Relaxed point defects in Sc2Mg3Hg3 (P63/mcm)

Each is one defect in a periodic cell, named by the atoms that it adds and removes. Nearby atoms may have rearranged, and its site needn't be the most stable one. Unless it was free, the lattice is the bulk crystal's, which may come from another functional.

One Sc vacancy (Hg18Mg18Sc11), relaxed in r2SCAN:
47
Lattice="8.2797 0 -6.0827 -4.1399 7.1705 -6.0827 4.1399 7.1705 6.0827" pbc="T T T"
Hg 6.694 11.623 -7.675
Hg 6.679 2.672 -7.617
Hg -0.998 7.155 -7.57
Mg 1.888 7.167 -7.591
Mg 5.246 9.155 -7.624
Mg 5.271 5.222 -7.488
Sc 0.045 9.535 -6.083
Sc 0 4.78 -6.005
Mg 7.158 1.954 -4.678
Mg 6.393 7.165 -4.678
Mg 3.017 9.122 -4.574
Hg 5.697 9.899 -4.595
Hg 1.584 11.628 -4.595
Mg 7.151 12.393 -4.574
Hg 1.561 2.732 -4.49
Hg 5.654 4.448 -4.549
Mg 2.974 5.221 -4.541
Mg -1.869 7.136 -4.541
Hg 0.994 7.156 -4.49
Hg 9.305 7.22 -4.549
Sc 8.28 4.78 -3.282
Sc 4.14 2.337 -3.041
Sc 0.046 9.587 -3.041
Sc 8.234 9.587 -3.041
Sc 4.14 11.951 -3.041
Sc 0 4.78 -2.801
Hg 6.719 2.732 -1.592
Hg 7.286 7.156 -1.592
Hg 2.626 4.448 -1.534
Mg 5.305 5.221 -1.542
Mg 10.148 7.136 -1.542
Hg -1.025 7.22 -1.534
Mg 5.263 9.122 -1.509
Hg 2.583 9.899 -1.488
Hg 6.695 11.628 -1.488
Mg 1.129 12.393 -1.509
Mg 1.122 1.954 -1.405
Mg 1.887 7.165 -1.405
Sc 8.28 4.78 -0.078
Sc 8.235 9.535 0
Sc 0 9.613 0
Mg 3.009 5.222 1.405
Hg 1.601 2.672 1.534
Mg 6.392 7.167 1.509
Hg 9.278 7.155 1.488
Mg 3.034 9.155 1.542
Hg 1.585 11.623 1.592

One Mg vacancy (Hg18Mg17Sc12), relaxed in r2SCAN:
47
Lattice="8.2797 0 -6.0827 -4.1399 7.1705 -6.0827 4.1399 7.1705 6.0827" pbc="T T T"
Hg 6.706 2.707 -7.597
Mg 5.263 5.22 -7.555
Hg -1.003 7.17 -7.625
Mg 1.889 7.17 -7.62
Mg 5.263 9.121 -7.555
Hg 6.706 11.634 -7.597
Hg 7.279 7.17 -7.547
Mg 7.139 1.963 -4.56
Hg 1.563 2.727 -4.563
Hg 5.698 4.452 -4.562
Mg 2.993 5.238 -4.551
Hg 0.881 7.17 -4.575
Hg 9.27 7.17 -4.57
Mg 2.993 9.103 -4.551
Hg 5.698 9.889 -4.562
Hg 1.563 11.614 -4.563
Mg 7.139 12.378 -4.56
Mg 6.375 7.17 -4.508
Sc 4.133 2.4 -3.033
Sc -0.013 4.805 -3.029
Sc 8.279 4.76 -3.035
Sc -0.013 9.536 -3.029
Sc 8.279 9.581 -3.035
Sc 4.133 11.941 -3.033
Mg 1.12 1.946 -1.563
Mg 1.12 12.395 -1.563
Hg 6.712 2.719 -1.514
Hg 2.571 4.457 -1.53
Mg 5.263 5.222 -1.542
Mg 1.889 7.17 -1.525
Hg 7.282 7.17 -1.533
Mg 10.157 7.17 -1.506
Mg 5.263 9.119 -1.542
Hg 2.571 9.884 -1.53
Hg 6.712 11.622 -1.514
Sc 4.134 2.385 -0.007
Sc 0.001 4.74 -0.013
Sc 8.269 4.796 0.002
Sc 8.269 9.545 0.002
Sc 0.001 9.601 -0.013
Sc 4.134 11.956 -0.007
Hg 1.609 2.657 1.524
Mg 3.023 5.23 1.532
Mg 6.372 7.17 1.48
Hg 9.268 7.17 1.541
Mg 3.023 9.111 1.532
Hg 1.609 11.684 1.524

One Hg vacancy (Hg17Mg18Sc12, net moment 1.1 μB), relaxed in r2SCAN:
47
Lattice="8.2797 0 -6.0827 -4.1399 7.1705 -6.0827 4.1399 7.1705 6.0827" pbc="T T T"
Hg 6.707 2.721 -7.61
Hg 2.575 4.464 -7.55
Mg 5.265 5.237 -7.566
Hg -0.993 7.17 -7.557
Mg 1.895 7.17 -7.639
Mg 5.265 9.104 -7.566
Hg 2.575 9.877 -7.55
Hg 6.707 11.62 -7.61
Hg 1.582 2.77 -4.564
Hg 5.696 4.448 -4.569
Mg 2.999 5.346 -4.566
Mg -1.759 7.17 -4.565
Mg 6.388 7.17 -4.606
Mg 2.999 8.995 -4.566
Hg 5.696 9.893 -4.569
Hg 1.582 11.571 -4.564
Mg 7.148 1.954 -4.546
Hg 9.28 7.17 -4.54
Mg 7.148 12.387 -4.546
Sc 4.148 2.388 -3.03
Sc 0.002 4.801 -3.022
Sc 8.271 4.754 -3.043
Sc 0.002 9.54 -3.022
Sc 8.271 9.587 -3.043
Sc 4.148 11.953 -3.03
Mg 1.128 1.948 -1.557
Hg 2.578 4.468 -1.566
Hg -0.985 7.17 -1.559
Hg 2.578 9.873 -1.566
Mg 1.128 12.393 -1.557
Mg 5.275 5.22 -1.546
Mg 1.908 7.17 -1.472
Hg 7.29 7.17 -1.536
Mg 10.169 7.17 -1.533
Mg 5.275 9.121 -1.546
Sc 4.121 2.399 -0.019
Sc 0.013 4.769 -0.014
Sc 8.279 4.791 -0.001
Sc 8.279 9.55 -0.001
Sc 0.013 9.572 -0.014
Sc 4.121 11.942 -0.019
Hg 1.58 2.694 1.528
Mg 3.018 5.21 1.522
Hg 9.28 7.17 1.508
Mg 3.018 9.131 1.522
Hg 1.58 11.647 1.528
Mg 6.393 7.17 1.574
